Relaxed crystal structures

LiLaTiO4 (P4/nmm), relaxed in PBE:
{"group": "P4/nmm", "origin": 2, "cell": {"a": 3.764, "c": 12.366}, "sites": [["Li", "2a", 0.75, 0.25, 0], ["La", "2c", 0.25, 0.25, 0.3827], ["Ti", "2c", 0.25, 0.25, 0.7951], ["O", "2c", 0.25, 0.25, 0.575], ["O", "2c", 0.25, 0.25, 0.9398], ["O", "4f", 0.75, 0.25, 0.2446]]}

LiLaO2 (P21/c), relaxed in PBE:
{"group": "P2_1/c", "cell": {"a": 5.902, "b": 6.213, "c": 5.944, "beta": 102.16}, "sites": [["Li", "4e", 0.1668, 0.641, 0.1976], ["La", "4e", 0.2979, 0.0715, 0.1979], ["O", "4e", 0.0737, 0.3681, 0.3012], ["O", "4e", 0.4097, 0.7602, 0.486]]}

Li4TiO4 (Cmcm), relaxed in PBE:
{"group": "Cmcm", "cell": {"a": 7.964, "b": 7.447, "c": 6.171}, "sites": [["Li", "8e", 0.1597, 0, 0], ["Li", "8g", 0.3546, 0.2301, 0.25], ["Ti", "4c", 0, 0.3402, 0.25], ["O", "8f", 0, 0.2028, 0.0022], ["O", "8g", 0.1973, 0.4677, 0.25]]}

Li2TiO3 (Cmc21), relaxed in PBE:
{"group": "Cmc2_1", "cell": {"a": 9.575, "b": 5.617, "c": 5.088}, "sites": [["Li", "8b", 0.1731, 0.3402, 0], ["Ti", "4a", 0, 0.1752, 0.4944], ["O", "8b", 0.1536, 0.3252, 0.3909], ["O", "4a", 0, 0.143, 0.8661]]}

Li2TiO3 (Cc), relaxed in PBE:
{"group": "Cc", "cell": {"a": 5.459, "b": 9.576, "c": 5.543, "beta": 108.97}, "sites": [["Ti", "4a", 0, 0.0863, 0], ["Li", "4a", 0.015, 0.4152, 0.0075], ["Li", "4a", 0.0013, 0.744, 0.0101], ["O", "4a", 0.1163, 0.0729, 0.3627], ["O", "4a", 0.6563, 0.0847, 0.8876], ["O", "4a", 0.1182, 0.2372, 0.888]]}

Li2TiO3 (C2/c), relaxed in PBE:
{"group": "C2/c", "cell": {"a": 9.126, "b": 5.82, "c": 5.421, "beta": 117.91}, "sites": [["Li", "8f", 0.1618, 0.0792, 0.0738], ["Ti", "4e", 0, 0.4076, 0.25], ["O", "4e", 0, 0.1023, 0.25], ["O", "8f", 0.1524, 0.4372, 0.0788]]}

Li2TiO3 (Cmcm), relaxed in PBE:
{"group": "Cmcm", "cell": {"a": 10.087, "b": 6.253, "c": 4.05}, "sites": [["Li", "8g", 0.1787, 0.3499, 0.75], ["Ti", "4c", 0, 0.1822, 0.25], ["O", "8g", 0.1517, 0.329, 0.25], ["O", "4c", 0, 0.8664, 0.25]]}

La2O3 (P-3m1), relaxed in PBE:
{"group": "P-3m1", "cell": {"a": 3.941, "c": 6.187}, "sites": [["La", "2d", "1/3", "2/3", 0.2474], ["O", "2d", "1/3", "2/3", 0.6453], ["O", "1a", 0, 0, 0]]}

Li2Ti2O5 (Ccc2), relaxed in PBE:
{"group": "Ccc2", "cell": {"a": 6.168, "b": 15.743, "c": 5.269}, "sites": [["Li", "8d", 0.3502, 0.055, 0.03], ["Ti", "8d", 0.1573, 0.1416, 0.5261], ["O", "8d", 0.3446, 0.0673, 0.4113], ["O", "8d", 0.112, 0.1229, 0.8706], ["O", "4c", 0.25, 0.25, 0.4619]]}
